Relaxed surfaces of Cu3Pa7O19 (P63/m)

Miller indices refer to the conventional cell with roughly a = 6.8 Å, c = 21.6 Å. A slab's termination, or an adsorbate's site, needn't be the most stable one. Unless it was free, the lattice is the bulk crystal's, which may come from another functional.

A (11-20) slab (18 Cu, 114 O and 42 Pa atoms), relaxed in r2SCAN with the first 74 atoms held:
174
Lattice="11.911 0 0 0 21.4041 0 0 0 27.478" pbc="T T F"
O 4.311 16.053 11.605
O 11.604 16.053 11.663
O 11.823 11.754 11.774
O 11.823 20.352 11.774
Cu 2.978 0 12.02
Cu 8.933 0 12.02
O 3.971 3.33 11.963
O 3.971 7.372 11.963
Cu 2.978 10.702 12.02
Cu 8.933 10.702 12.02
O 1.985 14.032 12.077
O 1.985 18.074 12.077
O 6.044 1.052 12.265
O 6.044 9.65 12.265
O 1.644 5.351 12.435
O 6.263 5.351 12.377
Pa 1.859 3.262 12.515
Pa 6.086 3.262 12.523
Pa 1.859 7.44 12.515
Pa 6.086 7.44 12.523
O 1.657 1.052 12.68
Pa 9.921 3.262 12.741
Pa 9.921 7.44 12.741
O 1.657 9.65 12.68
O 10.165 1.052 12.833
O 10.165 9.65 12.833
O 6.402 14.032 12.85
O 9.479 14.032 12.851
O 6.402 18.074 12.85
O 9.479 18.074 12.851
O 9.96 5.351 12.967
Pa 0 0 13.739
Cu 5.955 0 13.739
O 0 2.877 13.739
O 7.941 2.981 13.739
O 7.941 7.721 13.739
O 0 7.825 13.739
Pa 0 10.702 13.739
Cu 5.955 10.702 13.739
O 0 13.579 13.739
O 3.97 13.683 13.739
O 3.97 18.423 13.739
O 0 18.527 13.739
O 1.951 16.053 14.511
O 2.432 3.33 14.627
O 5.508 3.33 14.628
O 2.432 7.372 14.627
O 5.508 7.372 14.628
O 1.746 11.754 14.645
O 1.746 20.352 14.645
Pa 1.99 13.964 14.737
Pa 1.99 18.142 14.737
O 10.253 11.754 14.798
O 10.253 20.352 14.798
Pa 5.825 13.964 14.955
Pa 10.052 13.964 14.963
O 10.267 16.053 15.043
Pa 5.825 18.142 14.955
Pa 10.052 18.142 14.963
O 5.648 16.053 15.101
O 5.867 11.754 15.213
O 5.867 20.352 15.213
O 9.926 3.33 15.401
O 9.926 7.372 15.401
Cu 2.978 0 15.458
Cu 8.933 0 15.458
Cu 2.978 10.702 15.458
Cu 8.933 10.702 15.458
O 7.94 14.032 15.515
O 7.94 18.074 15.515
O 0.088 1.052 15.704
O 0.088 9.65 15.704
O 0.307 5.351 15.815
O 7.6 5.351 15.873
O 2.236 3.266 7.956
O 5.703 3.374 8.006
O 5.69 7.312 8.007
O 2.072 7.507 7.966
O 9.729 3.203 8.581
O 9.724 7.384 8.553
O 0.063 1.257 9.026
O 0.188 5.357 8.994
O 11.504 9.52 8.981
O 7.418 0.958 9.081
Pa 0.169 3.226 9.068
Pa 7.739 3.176 9.052
Pa 3.931 3.257 9.1
Pa 7.691 7.343 9.066
Pa 0.163 7.446 9.077
Pa 3.903 7.484 9.098
Cu 9.615 9.644 9.114
O 7.594 5.295 9.169
O 7.729 9.672 9.162
O 4.456 9.825 9.21
O 4.32 0.945 9.288
O 3.905 5.445 9.398
Pa 5.917 0.23 10.242
Cu 11.88 0.069 10.347
Pa 6.006 10.451 10.258
Cu 11.627 10.674 10.34
O 5.942 13.75 10.286
O 10.006 13.805 10.343
O 10.023 18.302 10.339
O 5.933 18.377 10.283
O 5.943 2.705 10.384
O 1.978 3.025 10.399
O 1.96 7.797 10.389
O 5.944 8.044 10.371
O 7.927 16.059 11.034
O 11.445 7.343 11.226
O 7.696 11.774 11.189
Pa 7.951 13.956 11.246
Pa 7.953 18.181 11.24
O 7.723 20.318 11.192
O 8.323 3.25 11.257
O 11.442 3.351 11.252
O 8.299 7.365 11.26
O 4.288 11.796 11.344
O 4.253 20.283 11.352
Pa 4.272 13.919 11.607
Pa 11.648 13.951 11.612
Pa 4.269 18.172 11.601
Pa 11.65 18.166 11.603
Pa 7.65 3.236 15.828
Pa 0.282 3.257 15.83
Pa 0.272 7.461 15.843
Pa 7.645 7.474 15.837
O 7.596 1.05 16.119
O 7.61 9.636 16.126
Pa 3.963 3.263 16.206
Pa 3.956 7.472 16.212
O 4.223 1.059 16.26
O 4.205 9.651 16.298
O 0.445 14.011 16.277
O 3.576 13.99 16.283
O 0.42 18.104 16.281
O 3.626 18.073 16.27
O 4.013 5.358 16.462
O 1.936 3.088 17.125
O 1.922 7.608 17.127
Cu 11.689 10.704 17.143
O 5.982 13.425 17.124
O 9.884 18.295 17.138
O 6.006 18.771 17.144
Pa 5.958 21.245 17.15
O 5.994 2.959 17.177
O 5.99 7.736 17.18
Pa 5.959 10.869 17.181
O 9.924 13.953 17.155
Cu 11.883 21.392 17.168
Cu 2.313 20.367 17.868
O 7.753 16.123 18.071
O 7.695 11.622 18.242
O 4.319 20.473 18.241
Cu 9.539 11.49 18.319
O 7.696 20.552 18.258
Cu 9.546 20.718 18.314
O 4.52 11.656 18.353
Pa 4.119 13.907 18.414
Pa 7.862 14.004 18.373
Pa 11.736 13.966 18.378
O 4.021 16.069 18.447
Pa 4.201 18.136 18.398
Pa 7.916 18.16 18.387
Pa 11.661 18.196 18.394
O 11.366 11.839 18.498
O 11.367 20.381 18.542
O 11.777 16.114 18.587
O 1.954 18.623 18.739
O 1.915 13.791 18.853
O 5.895 14.111 19.493
O 5.995 18.05 19.51
O 9.408 13.986 19.599
O 9.607 18.164 19.569

A (10-10) slab (12 Cu, 76 O and 28 Pa atoms), relaxed in r2SCAN with the first 36 atoms held:
116
Lattice="6.8768 0 0 0 21.4041 0 0 0 27.411" pbc="T T F"
O 4.497 11.754 12.385
O 4.742 16.053 12.372
O 4.497 20.352 12.385
O 2.532 1.052 12.473
O 2.532 9.65 12.473
Pa 4.663 13.964 12.587
Pa 4.663 18.142 12.587
Pa 2.44 3.262 12.718
O 5.1 3.33 12.712
O 2.666 5.351 12.679
Pa 2.44 7.44 12.718
O 5.1 7.372 12.712
O 0 13.683 12.713
O 0 18.423 12.713
O 2.551 14.032 13.159
O 2.551 18.074 13.159
Cu 1.719 0 13.705
Cu 5.158 0 13.705
Cu 1.719 10.702 13.705
Cu 5.158 10.702 13.705
O 0.888 3.33 14.252
O 0.888 7.372 14.252
O 3.438 2.981 14.698
O 3.438 7.721 14.698
Pa 0.998 13.964 14.693
O 5.215 14.032 14.699
O 0.772 16.053 14.732
Pa 0.998 18.142 14.693
O 5.215 18.074 14.699
Pa 5.652 3.262 14.824
Pa 5.652 7.44 14.824
O 0.906 11.754 14.938
O 0.906 20.352 14.938
O 5.818 1.052 15.026
O 5.573 5.351 15.039
O 5.818 9.65 15.026
O 2.684 13.327 8.093
Cu 2.326 11.546 8.326
O 4.416 15.863 8.445
O 0.188 3.064 8.69
O 4.174 3.586 8.651
O 4.212 7.289 8.674
Pa 4.586 13.734 8.71
O 1.911 5.55 8.834
O 0.098 8.346 8.773
Cu 6.113 10.06 8.766
O 2.09 17.973 8.771
Pa 4.186 17.994 8.856
Pa 2.206 7.578 9.003
O 2.541 9.843 9.011
Pa 2.2 3.337 9.055
O 4.922 11.553 9.072
O 2.446 1.108 9.157
O 4.145 20.031 9.176
O 6.266 13.939 9.927
O 6.001 18.026 10.077
Pa 5.667 3.268 10.358
O 5.54 1.058 10.459
O 5.591 5.385 10.47
Pa 5.667 7.428 10.466
Pa 3.483 0.158 10.632
O 3.582 13.799 10.627
Cu 0.108 21.358 10.655
O 3.471 8.159 10.806
Pa 3.637 10.52 10.782
O 3.432 17.874 10.799
Pa 1.192 18.119 10.791
O 1.554 20.23 10.797
O 3.478 2.759 10.851
O 1.013 7.297 11.028
O 5.625 9.599 11.048
O 1.638 11.84 10.971
Pa 1.326 13.921 10.986
O 1.265 15.934 10.991
O 0.96 3.427 11.113
Cu 0.215 10.695 11.143
O 2.478 14.129 16.298
Cu 3.223 21.397 16.268
O 1.8 1.138 16.44
Pa 2.113 3.219 16.425
O 2.173 5.232 16.42
O 2.425 17.999 16.383
O 4.69 20.301 16.363
O 0.006 7.172 16.612
Pa 2.247 7.417 16.62
O 1.884 9.528 16.614
O 6.837 13.461 16.56
O 6.844 18.861 16.605
Pa 6.679 21.222 16.629
O 6.734 3.097 16.784
Cu 3.331 10.656 16.756
Pa 6.832 10.86 16.779
O 4.724 16.087 16.941
Pa 4.648 18.13 16.945
O 4.775 11.76 16.952
Pa 4.648 13.97 17.053
O 4.314 7.324 17.334
O 4.049 3.237 17.484
O 6.17 9.329 18.235
O 5.393 0.851 18.339
O 0.992 11.81 18.254
Pa 1.238 14.039 18.356
Pa 1.232 18.28 18.408
O 0.897 20.545 18.4
O 1.349 7.271 18.64
Pa 6.129 7.292 18.555
O 1.528 16.252 18.577
O 3.341 19.048 18.638
Cu 4.202 20.762 18.645
Pa 5.729 3.032 18.701
O 3.251 13.766 18.721
O 6.103 17.991 18.737
O 6.141 14.288 18.76
O 5.899 5.161 18.966
Cu 1.112 0.844 19.085
O 0.754 2.625 19.318

A (10-11) slab (12 Cu, 76 O and 28 Pa atoms), relaxed in r2SCAN with the first 45 atoms held:
116
Lattice="6.8768 0 0 3.4384 22.2171 0 0 0 28.1678" pbc="T T F"
O 8.35 9.704 11.976
O 2.666 3.036 12.054
O 5.988 12.042 12.071
O 3.438 11.486 12.38
O 4.344 18.479 12.514
O 5.1 4.974 12.628
Pa 8.093 11.822 12.609
Pa 2.44 5.038 12.651
O 0.888 0.667 13.027
O 2.532 7.232 13.008
O 5.988 15.936 13.154
O 9.257 20.482 13.163
O 8.239 13.787 13.339
O 3.438 0.211 13.364
O 4.497 9.283 13.488
Pa 5.652 0.449 13.561
Pa 8.093 15.846 13.729
O 3.438 16.252 13.706
O 0.888 4.561 14.111
O 5.573 2.403 14.328
O 6.877 11.054 14.32
Pa 4.663 11.358 14.275
O 8.35 17.987 14.28
Cu 1.719 7.916 14.477
Cu 5.158 7.916 14.477
Pa 3.438 19.024 14.477
Cu 6.877 19.024 14.477
O 3.438 4.778 14.635
O 4.742 13.428 14.627
Pa 5.652 4.473 14.68
O 5.403 20.062 14.675
O 2.551 11.27 14.844
O 3.438 21.796 15.249
Pa 5.661 22.202 15.226
Pa 4.663 15.383 15.394
O 5.818 6.548 15.467
O 2.076 2.045 15.616
O 6.877 15.62 15.591
O 4.497 17.566 15.792
O 7.765 22.112 15.801
O 7.783 8.599 15.947
O 2.551 15.165 15.928
Pa 2.222 4.01 16.346
Pa 7.875 10.794 16.303
O 5.215 10.858 16.327
O 7.572 10.828 8.202
O 3.22 12.703 8.567
Pa 8.069 12.952 8.675
O 8.167 15.081 8.716
Cu 1.586 9.466 8.96
Cu 6.098 10.316 9.187
O 6.102 13.048 9.291
O 3.672 1.483 9.402
Pa 5.601 1.634 9.592
O 5.619 3.729 9.63
Pa 8.151 16.971 9.744
O 2.566 8.222 9.803
O 3.39 17.047 9.814
O 0.623 1.457 10.061
O 4.508 10.297 10.124
O 8.071 18.955 10.118
O 6.146 16.73 10.371
Pa 4.371 12.462 10.478
Pa 5.613 5.598 10.681
O 8.689 12.566 10.695
O 3.566 5.774 10.826
O 5.834 21.342 10.878
O 5.454 7.753 11.049
O 4.164 14.369 11.215
Cu 6.916 8.795 11.336
Pa 2.457 1.008 11.423
O 7.55 5.414 11.358
Pa 3.468 8.759 11.471
Pa 4.433 16.44 11.549
O 5.052 1.097 11.568
Cu 8.584 19.784 11.61
Cu 5.166 19.855 11.64
O 8.688 16.264 11.742
O 6.843 4.136 16.568
O 9.497 19.644 16.583
O 7.639 12.742 17.021
O 4.264 3.922 17.052
O 1.771 6.088 17.164
Pa 6.743 7.204 17.309
Pa 9.295 21.69 17.297
O 4.942 21.898 17.306
Cu 3.247 7.071 17.363
O 5.301 14.589 17.405
Pa 7.889 14.803 17.36
Cu 5.036 18.189 17.434
Cu 8.617 18.277 17.364
O 4.699 8.031 17.741
O 2.708 10.413 17.711
O 5.88 1.523 17.989
O 6.702 9.575 18.143
O 7.797 16.873 18.15
Pa 4.675 10.172 18.205
O 1.599 3.212 18.329
Pa 5.886 3.555 18.479
O 7.464 21.176 18.556
O 6.193 5.732 18.695
O 2.693 14.351 18.757
O 5.661 18.753 19.086
Pa 5.532 21.11 19.144
O 3.535 20.983 19.2
O 4.827 12.054 19.336
Pa 4.641 14.15 19.324
O 6.729 14.879 19.531
O 4.068 3.323 19.895
Pa 6.644 17.044 19.991
O 2.233 0.758 20.314
Pa 2.157 2.827 20.278
O 4.638 16.137 20.443
O 7.083 3.213 20.479
Cu 2.98 16.769 20.829
O 8.181 17.31 21.228

A (10-12) slab (12 Cu, 76 O and 28 Pa atoms), relaxed in r2SCAN with the first 46 atoms held:
116
Lattice="6.8768 0 0 0 24.495 0 0 0 28.3138" pbc="T T F"
O 5.403 22.561 11.99
O 4.912 10.228 12.144
O 2.551 17.507 12.061
O 0.772 14.976 12.452
O 4.497 19.874 12.492
O 5.971 7.583 12.569
O 2.134 2.579 12.72
O 2.55 12.479 12.783
Pa 5.661 0.018 13.027
O 4.326 4.728 13.015
O 0 11.866 12.954
O 3.438 24.113 12.954
Pa 4.654 12.139 13.255
Pa 0.998 16.82 13.434
O 5.215 16.759 13.405
Pa 2.214 4.509 13.548
O 1.059 9.465 13.515
O 0 4.816 13.575
O 2.532 21.67 13.592
O 0.889 24.291 13.565
O 5.514 1.929 13.889
Cu 1.719 7.904 14.157
Cu 5.158 7.904 14.157
Cu 1.719 20.151 14.157
Cu 5.158 20.151 14.157
O 4.801 13.878 14.425
O 3.438 10.991 14.739
O 2.55 16.011 14.749
O 0.906 18.633 14.722
O 2.38 6.342 14.799
Pa 1.224 11.298 14.766
Pa 2.44 23.482 14.88
O 5.1 23.544 14.908
Pa 5.661 3.668 15.058
O 5.989 11.079 15.299
Pa 4.654 15.789 15.287
O 3.438 3.942 15.36
O 0 16.189 15.36
O 0.889 3.329 15.53
O 1.304 13.228 15.594
O 4.344 8.224 15.745
O 5.818 20.429 15.822
O 2.666 0.831 15.862
O 5.403 5.579 16.17
O 4.912 17.741 16.324
O 0.888 22.795 16.253
O 0.135 2.709 7.709
Pa 2.061 2.984 8.017
O 3.974 2.535 8.305
O 2.048 5.09 8.497
O 5.98 24.391 8.774
Cu 5.198 22.764 9.155
O 6.708 13.936 9.541
Cu 0.642 23.616 9.544
Pa 5.806 1.848 9.603
O 4.267 21.294 9.7
O 1.521 2.156 9.8
Pa 4.719 14.246 9.763
Pa 2.092 6.591 9.987
O 2.801 13.645 10.132
O 0.055 7.202 10.187
O 4.632 16.186 10.225
O 2.278 23.606 10.428
O 5.902 3.854 10.497
O 4.042 6.331 10.549
O 0.597 11.065 10.563
O 4.278 1.29 10.972
O 2.017 8.588 10.966
O 1.582 20.832 11.028
O 6.81 0.892 11.352
Pa 0.963 13.132 11.362
Cu 0.01 21.667 11.376
Pa 3.331 21.71 11.449
Pa 2.183 0.867 11.567
O 1.463 5.392 11.579
Pa 0.038 9.317 11.576
Cu 3.462 9.363 11.631
O 5.296 13.358 11.556
Pa 5.835 5.546 11.671
Pa 4.64 17.91 11.719
O 6.659 17.913 11.805
Pa 4.46 10.154 16.631
O 1.835 10.421 16.638
Pa 0.042 18.603 16.642
O 3.692 22.399 16.596
Pa 1.23 14.99 16.741
Cu 3.368 18.686 16.742
Pa 5.679 22.592 16.659
O 5.034 2.489 16.76
Pa 3.387 6.27 16.827
Pa 2.469 2.549 16.993
Cu 6.841 6.351 16.993
O 5.904 14.459 17.157
O 3.472 15.249 17.189
O 1.744 19.357 17.268
O 1.429 7.339 17.49
O 0.826 16.721 17.745
O 2.315 4.58 17.834
O 6.238 9.568 17.821
O 4.376 12.003 17.808
O 0.742 1.746 18.018
O 5.619 24.126 18.159
O 3.331 9.227 18.309
Pa 1.302 9.29 18.347
O 1.893 13.562 18.377
O 4.248 6.549 18.575
Pa 4.487 13.864 18.559
Pa 5.648 1.71 18.653
O 3.607 1.899 18.8
Cu 0.735 4.343 18.752
Cu 5.239 5.16 19.159
O 6.121 3.655 19.604
O 1.263 10.992 19.894
O 6.302 13.624 19.885
Pa 1.343 12.968 20.239
O 3.315 13.527 20.476
